Relaxed surfaces of UZr3C4 (I4132)

Miller indices refer to the conventional cell with roughly a = 9.6 Å. A slab's termination, or an adsorbate's site, needn't be the most stable one. Unless it was free, the lattice is the bulk crystal's, which may come from another functional.

A (100) slab (32 C, 8 U and 24 Zr atoms), relaxed in RPBE:
64
Lattice="9.6055 0 0 0 9.6055 0 0 0 22.7191" pbc="T T F"
U 3.602 1.158 7.657
U 6.004 3.645 7.657
C 1.284 1.19 7.846
C 5.954 1.226 7.771
C 3.652 3.577 7.771
C 8.322 3.612 7.846
C 5.998 5.933 7.793
C 1.214 6.015 7.786
C 8.391 8.394 7.786
C 3.608 8.475 7.793
Zr 8.39 1.097 7.879
Zr 1.216 3.706 7.879
Zr 3.57 6.051 7.937
Zr 8.438 6.084 7.906
Zr 1.167 8.324 7.906
Zr 6.036 8.357 7.937
C 3.582 1.201 10.078
C 8.396 1.199 10.125
C 1.209 3.604 10.125
C 6.023 3.602 10.078
U 1.216 1.191 10.151
Zr 5.979 1.171 10.184
Zr 3.626 3.632 10.184
U 8.389 3.611 10.151
Zr 1.258 6.009 10.193
C 3.613 6.007 10.166
Zr 5.952 6.03 10.199
C 8.402 6.003 10.166
C 1.203 8.405 10.166
Zr 3.654 8.378 10.199
C 5.993 8.402 10.166
Zr 8.348 8.399 10.193
Zr 3.654 1.228 12.52
Zr 8.348 1.206 12.526
Zr 1.258 3.597 12.526
Zr 5.952 3.575 12.52
Zr 3.626 5.974 12.535
Zr 5.979 8.434 12.535
C 1.203 1.2 12.553
C 5.993 1.204 12.553
C 3.613 3.599 12.553
C 8.402 3.603 12.553
C 1.209 6.001 12.594
C 6.023 6.004 12.641
U 8.389 5.994 12.568
U 1.216 8.414 12.568
C 3.582 8.405 12.641
C 8.396 8.407 12.594
Zr 6.036 1.249 14.782
Zr 1.167 1.282 14.814
Zr 8.438 3.521 14.814
Zr 3.57 3.554 14.782
Zr 1.216 5.899 14.84
Zr 8.39 8.509 14.84
C 3.608 1.13 14.926
C 8.391 1.212 14.933
C 1.214 3.591 14.933
C 5.998 3.673 14.926
C 3.652 6.029 14.948
C 8.322 5.993 14.874
C 1.284 8.415 14.874
C 5.954 8.379 14.948
U 6.004 5.961 15.063
U 3.602 8.448 15.063

A (100) slab with N added as an adsorbate (32 C, 1 N, 8 U and 24 Zr atoms), relaxed in RPBE with the first 32 atoms held:
65
Lattice="9.6055 0 0 0 9.6055 0 0 0 22.7191" pbc="T T F"
U 3.602 1.158 6.407
U 6.004 3.645 6.407
C 5.954 1.226 6.521
C 3.652 3.577 6.521
C 5.998 5.933 6.543
C 1.214 6.015 6.536
C 8.391 8.394 6.536
C 3.608 8.475 6.543
Zr 8.39 1.097 6.629
C 1.284 1.19 6.596
C 8.322 3.612 6.596
Zr 1.216 3.706 6.629
Zr 3.57 6.051 6.687
Zr 8.438 6.084 6.656
Zr 1.167 8.324 6.656
Zr 6.036 8.357 6.687
C 3.582 1.201 8.828
C 6.023 3.602 8.828
U 1.216 1.191 8.901
Zr 5.979 1.171 8.934
C 8.396 1.199 8.875
C 1.209 3.604 8.875
Zr 3.626 3.632 8.934
U 8.389 3.611 8.901
Zr 1.258 6.009 8.943
C 3.613 6.007 8.916
Zr 5.952 6.03 8.949
C 8.402 6.003 8.916
C 1.203 8.405 8.916
Zr 3.654 8.378 8.949
C 5.993 8.402 8.916
Zr 8.348 8.399 8.943
C 1.217 1.212 11.288
Zr 3.636 1.228 11.263
C 5.986 1.207 11.317
Zr 8.357 1.208 11.337
Zr 1.273 3.606 11.273
C 3.614 3.602 11.298
Zr 5.948 3.586 11.264
C 8.409 3.623 11.326
C 1.215 6.005 11.335
Zr 3.63 5.976 11.277
U 8.395 6.005 11.303
U 1.216 8.422 11.317
Zr 5.973 8.422 11.282
C 8.403 8.38 11.333
C 6.025 6.003 11.392
C 3.587 8.401 11.387
Zr 5.952 1.249 13.528
C 8.384 1.201 13.541
Zr 3.583 3.566 13.527
Zr 1.205 1.281 13.618
Zr 8.479 3.595 13.591
Zr 1.239 5.903 13.581
C 8.355 5.969 13.637
C 1.324 8.366 13.61
Zr 8.44 8.445 13.647
C 3.626 1.149 13.674
C 1.236 3.598 13.685
C 6.001 3.672 13.692
C 3.66 6.02 13.691
C 5.945 8.347 13.702
U 6.005 5.953 13.813
U 3.614 8.423 13.8
N 8.809 0.883 14.759

A (100) slab with N added as an adsorbate (32 C, 1 N, 8 U and 24 Zr atoms), relaxed in RPBE with the first 32 atoms held:
65
Lattice="9.6055 0 0 0 9.6055 0 0 0 22.7191" pbc="T T F"
U 3.602 1.158 6.407
U 6.004 3.645 6.407
C 5.954 1.226 6.521
C 3.652 3.577 6.521
C 5.998 5.933 6.543
C 1.214 6.015 6.536
C 8.391 8.394 6.536
C 3.608 8.475 6.543
Zr 8.39 1.097 6.629
C 1.284 1.19 6.596
C 8.322 3.612 6.596
Zr 1.216 3.706 6.629
Zr 3.57 6.051 6.687
Zr 8.438 6.084 6.656
Zr 1.167 8.324 6.656
Zr 6.036 8.357 6.687
C 3.582 1.201 8.828
C 6.023 3.602 8.828
U 1.216 1.191 8.901
Zr 5.979 1.171 8.934
C 8.396 1.199 8.875
C 1.209 3.604 8.875
Zr 3.626 3.632 8.934
U 8.389 3.611 8.901
Zr 1.258 6.009 8.943
C 3.613 6.007 8.916
Zr 5.952 6.03 8.949
C 8.402 6.003 8.916
C 1.203 8.405 8.916
Zr 3.654 8.378 8.949
C 5.993 8.402 8.916
Zr 8.348 8.399 8.943
C 1.203 1.2 11.298
Zr 3.655 1.22 11.269
C 5.994 1.201 11.299
Zr 8.346 1.203 11.271
Zr 1.257 3.593 11.276
C 3.613 3.601 11.311
Zr 5.957 3.572 11.273
C 8.403 3.597 11.298
Zr 3.641 5.983 11.33
U 8.384 5.992 11.314
U 1.219 8.416 11.32
Zr 5.978 8.436 11.288
C 8.403 8.407 11.343
C 1.199 5.996 11.362
C 6.034 5.997 11.389
C 3.58 8.414 11.386
Zr 6.037 1.241 13.529
Zr 3.575 3.515 13.527
Zr 1.164 1.281 13.562
Zr 8.437 3.511 13.56
Zr 1.168 5.891 13.599
C 8.366 5.977 13.6
C 1.257 8.427 13.605
Zr 8.384 8.512 13.589
C 3.605 1.15 13.674
C 8.394 1.208 13.673
C 1.197 3.578 13.673
C 6.008 3.657 13.669
C 3.554 5.917 13.711
C 5.987 8.406 13.673
U 6.006 5.962 13.851
U 3.61 8.45 13.852
N 4.085 6.518 14.87
